Relaxed surfaces of PdAu3Mo7V (C2/m)

Miller indices refer to the conventional cell with roughly a = 9.0 Å, b = 6.3 Å, c = 27.1 Å, beta = 95.4°. A slab's termination, or an adsorbate's site, needn't be the most stable one. Unless it was free, the lattice is the bulk crystal's, which may come from another functional.

A (001) slab (12 Au, 28 Mo, 4 Pd and 4 V atoms), relaxed in RPBE:
48
Lattice="5.5416 0 0 -1.9189 5.1988 0 0 0 39.4584" pbc="T T F"
Au -0.226 2.006 7.288
Au 2.551 2.084 7.277
Au 1.663 4.716 7.288
Pd -1.11 4.635 7.374
Au 1.226 1.04 9.737
Au 0.296 3.655 9.704
Au 3.071 3.688 9.737
Pd 3.992 1.08 9.829
Mo 2.634 0.087 12.05
Mo 4.453 2.697 12.05
Mo 5.39 0.106 12.089
Mo 1.662 2.703 12.064
Mo 3.546 1.391 14.247
Mo 0.782 1.386 14.251
Mo -0.178 3.985 14.259
Mo 2.593 3.985 14.251
Mo 2.653 0.081 16.43
V 5.423 0.082 16.439
V 1.695 2.68 16.441
Mo 4.465 2.681 16.43
Mo 0.787 1.382 18.607
Mo 3.558 1.382 18.618
Mo -0.173 3.982 18.617
Mo 2.599 3.981 18.607
Mo 5.421 0.084 20.841
Mo 1.692 2.682 20.841
Mo 2.651 0.084 20.851
Mo 4.462 2.683 20.851
Mo 0.785 1.384 23.028
V 3.557 1.383 23.02
V -0.176 3.984 23.017
Mo 2.596 3.983 23.028
Mo 2.656 0.079 25.208
Mo 5.434 0.075 25.212
Mo 1.697 2.679 25.2
Mo 4.468 2.68 25.208
Mo 0.804 1.379 27.409
Mo 3.59 1.36 27.369
Mo -0.143 3.961 27.395
Mo 2.608 3.967 27.409
Pd 4.988 0.386 29.629
Au 2.212 0.425 29.721
Au 3.99 2.976 29.721
Au 1.223 3.009 29.754
Pd 2.629 2.029 32.084
Au -0.143 1.948 32.171
Au -1.031 4.58 32.182
Au 1.746 4.659 32.171

A (001) slab with H added as an adsorbate (24 Au, 1 H, 56 Mo, 8 Pd and 8 V atoms), relaxed in RPBE with the first 48 atoms held:
97
Lattice="3.6227 5.1988 0 -7.4605 5.1988 0 0 0 39.4584" pbc="T T F"
Au -0.226 2.006 6.038
Au -2.991 2.084 6.027
Au -3.879 4.716 6.038
Au 1.663 4.716 6.038
Au -2.145 7.204 6.038
Au -4.91 7.283 6.027
Pd -6.651 4.635 6.124
Pd -1.11 4.635 6.124
Au -5.245 3.655 8.454
Au -2.47 3.688 8.487
Au 0.296 3.655 8.454
Au -6.234 6.239 8.487
Au -0.692 6.239 8.487
Au -4.389 8.887 8.487
Pd -1.55 1.08 8.579
Pd -3.469 6.279 8.579
Mo -0.151 0.106 10.839
Mo -3.88 2.703 10.814
Mo -1.088 2.697 10.8
Mo 1.662 2.703 10.814
Mo -4.826 5.286 10.8
Mo -2.07 5.304 10.839
Mo 0.715 5.286 10.8
Mo -3.007 7.896 10.8
Mo -1.996 1.391 12.997
Mo 0.782 1.386 13.001
Mo -5.719 3.985 13.009
Mo -2.948 3.985 13.001
Mo -0.178 3.985 13.009
Mo 2.593 3.985 13.001
Mo -3.914 6.589 12.997
Mo -1.136 6.585 13.001
V -0.118 0.082 15.189
V -3.846 2.68 15.191
Mo -1.076 2.681 15.18
V 1.695 2.68 15.191
Mo -4.807 5.28 15.18
V -2.037 5.281 15.189
Mo 0.735 5.28 15.18
Mo -2.995 7.88 15.18
Mo -1.983 1.382 17.368
Mo 0.787 1.382 17.357
Mo -5.715 3.982 17.367
Mo -2.943 3.981 17.357
Mo -0.173 3.982 17.367
Mo 2.599 3.981 17.357
Mo -3.902 6.581 17.368
Mo -1.131 6.581 17.357
Mo -0.118 0.083 19.586
Mo -3.849 2.683 19.587
Mo -1.078 2.682 19.596
Mo 1.693 2.682 19.587
Mo -4.809 5.282 19.597
Mo -2.037 5.281 19.587
Mo 0.734 5.282 19.597
Mo -2.997 7.881 19.597
V -1.983 1.381 21.768
Mo 0.787 1.384 21.774
V -5.715 3.983 21.767
Mo -2.944 3.983 21.773
V -0.174 3.984 21.766
Mo 2.598 3.982 21.774
V -3.901 6.581 21.768
Mo -1.132 6.582 21.774
Mo -3.843 2.678 23.948
Mo 1.697 2.679 23.946
Mo -0.109 0.075 23.959
Mo -1.073 2.679 23.954
Mo -4.801 5.278 23.953
Mo -2.026 5.275 23.96
Mo 0.739 5.277 23.954
Mo -2.991 7.879 23.953
Mo -1.954 1.361 26.118
Mo 0.808 1.376 26.139
Mo -5.684 3.965 26.136
Mo -0.153 3.962 26.135
Mo 2.61 3.966 26.146
Mo -3.871 6.56 26.112
Mo -1.107 6.576 26.143
Mo -2.933 3.964 26.154
Pd -0.563 0.403 28.376
Pd -2.481 5.605 28.377
Au -1.564 2.988 28.473
Au 1.211 3.008 28.483
Au -5.252 5.623 28.467
Au 0.279 5.622 28.478
Au -3.479 8.191 28.462
Au -0.704 8.211 28.506
Pd -4.861 7.244 30.809
Au -0.168 2.003 30.916
Au -6.608 4.638 30.914
Au 1.729 4.672 30.9
Au -2.1 7.212 30.926
Pd 0.671 7.225 30.904
Au -3.848 4.714 30.985
Au -1.02 4.664 30.99
H -2.518 3.57 31.63

A (001) slab with H added as an adsorbate (24 Au, 1 H, 56 Mo, 8 Pd and 8 V atoms), relaxed in RPBE with the first 48 atoms held:
97
Lattice="3.6227 5.1988 0 -7.4605 5.1988 0 0 0 39.4584" pbc="T T F"
Au -0.226 2.006 6.038
Au -2.991 2.084 6.027
Au -3.879 4.716 6.038
Au 1.663 4.716 6.038
Au -2.145 7.204 6.038
Au -4.91 7.283 6.027
Pd -6.651 4.635 6.124
Pd -1.11 4.635 6.124
Au -5.245 3.655 8.454
Au -2.47 3.688 8.487
Au 0.296 3.655 8.454
Au -6.234 6.239 8.487
Au -0.692 6.239 8.487
Au -4.389 8.887 8.487
Pd -1.55 1.08 8.579
Pd -3.469 6.279 8.579
Mo -0.151 0.106 10.839
Mo -3.88 2.703 10.814
Mo -1.088 2.697 10.8
Mo 1.662 2.703 10.814
Mo -4.826 5.286 10.8
Mo -2.07 5.304 10.839
Mo 0.715 5.286 10.8
Mo -3.007 7.896 10.8
Mo -1.996 1.391 12.997
Mo 0.782 1.386 13.001
Mo -5.719 3.985 13.009
Mo -2.948 3.985 13.001
Mo -0.178 3.985 13.009
Mo 2.593 3.985 13.001
Mo -3.914 6.589 12.997
Mo -1.136 6.585 13.001
V -0.118 0.082 15.189
V -3.846 2.68 15.191
Mo -1.076 2.681 15.18
V 1.695 2.68 15.191
Mo -4.807 5.28 15.18
V -2.037 5.281 15.189
Mo 0.735 5.28 15.18
Mo -2.995 7.88 15.18
Mo -1.983 1.382 17.368
Mo 0.787 1.382 17.357
Mo -5.715 3.982 17.367
Mo -2.943 3.981 17.357
Mo -0.173 3.982 17.367
Mo 2.599 3.981 17.357
Mo -3.902 6.581 17.368
Mo -1.131 6.581 17.357
Mo -0.116 0.083 19.588
Mo -3.847 2.683 19.588
Mo -1.077 2.683 19.597
Mo 1.694 2.683 19.588
Mo -4.806 5.282 19.597
Mo -2.036 5.282 19.586
Mo 0.735 5.282 19.598
Mo -2.996 7.881 19.597
V -1.979 1.383 21.768
Mo 0.789 1.384 21.773
V -5.713 3.985 21.767
Mo -2.941 3.984 21.775
V -0.172 3.985 21.768
Mo 2.601 3.984 21.775
V -3.897 6.583 21.768
Mo -1.129 6.583 21.774
Mo -3.836 2.68 23.945
Mo 1.704 2.68 23.949
Mo -0.106 0.079 23.961
Mo -1.066 2.68 23.955
Mo -4.801 5.28 23.954
Mo -2.023 5.278 23.961
Mo 0.741 5.281 23.955
Mo -2.986 7.881 23.953
Mo -1.947 1.366 26.12
Mo -5.679 3.971 26.117
Mo -2.924 3.967 26.138
Mo -0.138 3.965 26.137
Mo 2.617 3.964 26.138
Mo -3.867 6.565 26.126
Mo 0.808 1.382 26.16
Mo -1.109 6.582 26.151
Pd -2.487 5.591 28.378
Pd 3.054 5.594 28.387
Au -4.31 3.033 28.479
Au -1.536 2.99 28.468
Au 1.226 3.024 28.508
Au -5.26 5.638 28.477
Au 0.28 5.634 28.468
Au -3.465 8.19 28.458
Pd -2.898 2.092 30.799
Au -1.078 4.593 30.925
Au -3.846 4.7 30.922
Au 1.705 4.727 30.919
Au -2.054 7.167 30.881
Pd -4.82 7.321 30.896
Au -2.991 9.766 30.926
Au -0.183 1.956 31.055
H 1.323 2.068 31.97

A (001) slab with H added as an adsorbate (24 Au, 1 H, 56 Mo, 8 Pd and 8 V atoms), relaxed in RPBE with the first 48 atoms held:
97
Lattice="3.6227 5.1988 0 -7.4605 5.1988 0 0 0 39.4584" pbc="T T F"
Au -0.226 2.006 6.038
Au -2.991 2.084 6.027
Au -3.879 4.716 6.038
Au 1.663 4.716 6.038
Au -2.145 7.204 6.038
Au -4.91 7.283 6.027
Pd -6.651 4.635 6.124
Pd -1.11 4.635 6.124
Au -5.245 3.655 8.454
Au -2.47 3.688 8.487
Au 0.296 3.655 8.454
Au -6.234 6.239 8.487
Au -0.692 6.239 8.487
Au -4.389 8.887 8.487
Pd -1.55 1.08 8.579
Pd -3.469 6.279 8.579
Mo -0.151 0.106 10.839
Mo -3.88 2.703 10.814
Mo -1.088 2.697 10.8
Mo 1.662 2.703 10.814
Mo -4.826 5.286 10.8
Mo -2.07 5.304 10.839
Mo 0.715 5.286 10.8
Mo -3.007 7.896 10.8
Mo -1.996 1.391 12.997
Mo 0.782 1.386 13.001
Mo -5.719 3.985 13.009
Mo -2.948 3.985 13.001
Mo -0.178 3.985 13.009
Mo 2.593 3.985 13.001
Mo -3.914 6.589 12.997
Mo -1.136 6.585 13.001
V -0.118 0.082 15.189
V -3.846 2.68 15.191
Mo -1.076 2.681 15.18
V 1.695 2.68 15.191
Mo -4.807 5.28 15.18
V -2.037 5.281 15.189
Mo 0.735 5.28 15.18
Mo -2.995 7.88 15.18
Mo -1.983 1.382 17.368
Mo 0.787 1.382 17.357
Mo -5.715 3.982 17.367
Mo -2.943 3.981 17.357
Mo -0.173 3.982 17.367
Mo 2.599 3.981 17.357
Mo -3.902 6.581 17.368
Mo -1.131 6.581 17.357
Mo -0.118 0.082 19.588
Mo -3.849 2.682 19.587
Mo -1.078 2.682 19.597
Mo 1.693 2.682 19.587
Mo -4.808 5.281 19.596
Mo -2.037 5.281 19.586
Mo 0.733 5.281 19.597
Mo -2.997 7.881 19.596
V -1.981 1.38 21.768
Mo 0.787 1.383 21.773
V -5.716 3.983 21.766
Mo -2.944 3.981 21.774
V -0.174 3.983 21.768
Mo 2.598 3.982 21.773
V -3.9 6.579 21.768
Mo -1.132 6.582 21.774
Mo -3.84 2.676 23.945
Mo 1.7 2.677 23.949
Mo -0.107 0.075 23.961
Mo -1.07 2.677 23.955
Mo -4.803 5.277 23.952
Mo -2.025 5.273 23.961
Mo 0.74 5.276 23.955
Mo -2.991 7.877 23.952
Mo -1.95 1.359 26.116
Mo 0.807 1.376 26.148
Mo -5.684 3.961 26.12
Mo -2.932 3.964 26.142
Mo -0.141 3.96 26.144
Mo 2.611 3.966 26.148
Mo -3.87 6.558 26.12
Mo -1.111 6.577 26.142
Pd -0.57 0.397 28.394
Pd -2.484 5.593 28.374
Au -4.325 3.014 28.479
Au -1.554 2.986 28.47
Au 1.218 3.013 28.504
Au -5.261 5.626 28.463
Au 0.284 5.623 28.47
Au -3.477 8.187 28.463
Pd -2.949 2.055 30.802
Au -6.612 4.607 30.919
Au -1.09 4.621 30.915
Au -3.846 4.678 30.898
Au -2.098 7.186 30.898
Pd -4.876 7.26 30.877
Au -0.223 1.963 31.021
Au 1.704 4.728 31.021
H 1.292 2.961 31.645

A (001) slab with H added as an adsorbate (24 Au, 1 H, 56 Mo, 8 Pd and 8 V atoms), relaxed in RPBE with the first 48 atoms held:
97
Lattice="3.6227 5.1988 0 -7.4605 5.1988 0 0 0 39.4584" pbc="T T F"
Au -0.226 2.006 6.038
Au -2.991 2.084 6.027
Au -3.879 4.716 6.038
Au 1.663 4.716 6.038
Au -2.145 7.204 6.038
Au -4.91 7.283 6.027
Pd -6.651 4.635 6.124
Pd -1.11 4.635 6.124
Au -5.245 3.655 8.454
Au -2.47 3.688 8.487
Au 0.296 3.655 8.454
Au -6.234 6.239 8.487
Au -0.692 6.239 8.487
Au -4.389 8.887 8.487
Pd -1.55 1.08 8.579
Pd -3.469 6.279 8.579
Mo -0.151 0.106 10.839
Mo -3.88 2.703 10.814
Mo -1.088 2.697 10.8
Mo 1.662 2.703 10.814
Mo -4.826 5.286 10.8
Mo -2.07 5.304 10.839
Mo 0.715 5.286 10.8
Mo -3.007 7.896 10.8
Mo -1.996 1.391 12.997
Mo 0.782 1.386 13.001
Mo -5.719 3.985 13.009
Mo -2.948 3.985 13.001
Mo -0.178 3.985 13.009
Mo 2.593 3.985 13.001
Mo -3.914 6.589 12.997
Mo -1.136 6.585 13.001
V -0.118 0.082 15.189
V -3.846 2.68 15.191
Mo -1.076 2.681 15.18
V 1.695 2.68 15.191
Mo -4.807 5.28 15.18
V -2.037 5.281 15.189
Mo 0.735 5.28 15.18
Mo -2.995 7.88 15.18
Mo -1.983 1.382 17.368
Mo 0.787 1.382 17.357
Mo -5.715 3.982 17.367
Mo -2.943 3.981 17.357
Mo -0.173 3.982 17.367
Mo 2.599 3.981 17.357
Mo -3.902 6.581 17.368
Mo -1.131 6.581 17.357
Mo -0.117 0.082 19.586
Mo -3.848 2.682 19.588
Mo -1.077 2.682 19.598
Mo 1.694 2.681 19.587
Mo -4.807 5.281 19.598
Mo -2.037 5.281 19.587
Mo 0.734 5.28 19.598
Mo -2.996 7.88 19.598
V -1.98 1.38 21.768
Mo 0.789 1.383 21.776
V -5.714 3.981 21.767
Mo -2.942 3.98 21.774
V -0.172 3.982 21.764
Mo 2.599 3.98 21.776
V -3.9 6.579 21.769
Mo -1.13 6.58 21.774
Mo -0.105 0.073 23.958
Mo -3.84 2.676 23.951
Mo -1.072 2.675 23.957
Mo 1.697 2.679 23.95
Mo -4.8 5.274 23.952
Mo -2.021 5.27 23.957
Mo 0.742 5.278 23.957
Mo -2.987 7.876 23.952
Mo -1.954 1.362 26.102
Mo 0.804 1.365 26.148
Mo -5.684 3.961 26.135
Mo 2.62 3.971 26.148
Mo -3.872 6.56 26.095
Mo -2.921 3.963 26.155
Mo -0.15 3.966 26.156
Mo -1.107 6.567 26.155
Pd -0.571 0.398 28.388
Au -5.25 5.61 28.45
Pd -2.479 5.589 28.39
Au -3.458 8.181 28.45
Au -4.299 2.996 28.491
Au -1.53 3.003 28.488
Au 1.238 2.999 28.493
Au 0.276 5.594 28.488
Pd -2.881 2.008 30.818
Pd -4.796 7.204 30.808
Au -0.111 1.918 30.92
Au -6.553 4.566 30.91
Au -3.791 4.627 30.904
Au 1.784 4.639 30.92
Au -2.031 7.152 30.904
Au -1.007 4.564 31.001
H -0.924 4.505 32.596

A (001) slab with CO added as an adsorbate (24 Au, 1 C, 56 Mo, 1 O, 8 Pd and 8 V atoms), relaxed in RPBE with the first 48 atoms held:
98
Lattice="3.6227 5.1988 0 -7.4605 5.1988 0 0 0 39.4584" pbc="T T F"
Au -0.226 2.006 6.038
Au -2.991 2.084 6.027
Au -3.879 4.716 6.038
Au 1.663 4.716 6.038
Au -2.145 7.204 6.038
Au -4.91 7.283 6.027
Pd -6.651 4.635 6.124
Pd -1.11 4.635 6.124
Au -5.245 3.655 8.454
Au -2.47 3.688 8.487
Au 0.296 3.655 8.454
Au -6.234 6.239 8.487
Au -0.692 6.239 8.487
Au -4.389 8.887 8.487
Pd -1.55 1.08 8.579
Pd -3.469 6.279 8.579
Mo -0.151 0.106 10.839
Mo -3.88 2.703 10.814
Mo -1.088 2.697 10.8
Mo 1.662 2.703 10.814
Mo -4.826 5.286 10.8
Mo -2.07 5.304 10.839
Mo 0.715 5.286 10.8
Mo -3.007 7.896 10.8
Mo -1.996 1.391 12.997
Mo 0.782 1.386 13.001
Mo -5.719 3.985 13.009
Mo -2.948 3.985 13.001
Mo -0.178 3.985 13.009
Mo 2.593 3.985 13.001
Mo -3.914 6.589 12.997
Mo -1.136 6.585 13.001
V -0.118 0.082 15.189
V -3.846 2.68 15.191
Mo -1.076 2.681 15.18
V 1.695 2.68 15.191
Mo -4.807 5.28 15.18
V -2.037 5.281 15.189
Mo 0.735 5.28 15.18
Mo -2.995 7.88 15.18
Mo -1.983 1.382 17.368
Mo 0.787 1.382 17.357
Mo -5.715 3.982 17.367
Mo -2.943 3.981 17.357
Mo -0.173 3.982 17.367
Mo 2.599 3.981 17.357
Mo -3.902 6.581 17.368
Mo -1.131 6.581 17.357
Mo -0.118 0.083 19.586
Mo -3.848 2.682 19.588
Mo -1.077 2.681 19.598
Mo 1.694 2.682 19.588
Mo -4.808 5.281 19.597
Mo -2.037 5.282 19.587
Mo 0.735 5.282 19.598
Mo -2.996 7.881 19.597
V -1.981 1.381 21.768
Mo 0.787 1.383 21.775
V -5.716 3.984 21.767
Mo -2.943 3.982 21.773
V -0.173 3.983 21.766
Mo 2.599 3.983 21.775
V -3.9 6.58 21.769
Mo -1.131 6.582 21.773
Mo -3.84 2.678 23.945
Mo 1.698 2.68 23.949
Mo -0.107 0.076 23.961
Mo -1.071 2.682 23.955
Mo -4.8 5.278 23.952
Mo -2.022 5.273 23.961
Mo 0.737 5.277 23.955
Mo -2.989 7.876 23.952
Mo -1.95 1.361 26.123
Mo 0.809 1.382 26.146
Mo -5.688 3.965 26.132
Mo -0.155 3.972 26.136
Mo 2.609 3.964 26.146
Mo -3.861 6.553 26.106
Mo -2.931 3.961 26.154
Mo -1.106 6.58 26.154
Pd -0.547 0.383 28.376
Au -5.244 5.632 28.449
Pd -2.459 5.577 28.375
Au -3.474 8.171 28.449
Au -4.325 3.016 28.53
Au -1.575 2.953 28.493
Au 1.206 3.024 28.486
Au 0.309 5.658 28.493
Pd -4.857 7.249 30.794
Au -0.15 1.968 30.913
Au -6.593 4.596 30.913
Au -1.051 4.597 30.89
Au -3.818 4.705 30.912
Au 1.727 4.662 30.913
Au -2.11 7.155 30.911
Pd -2.947 2.057 31.099
C -2.946 2.061 33.024
O -2.952 2.068 34.175
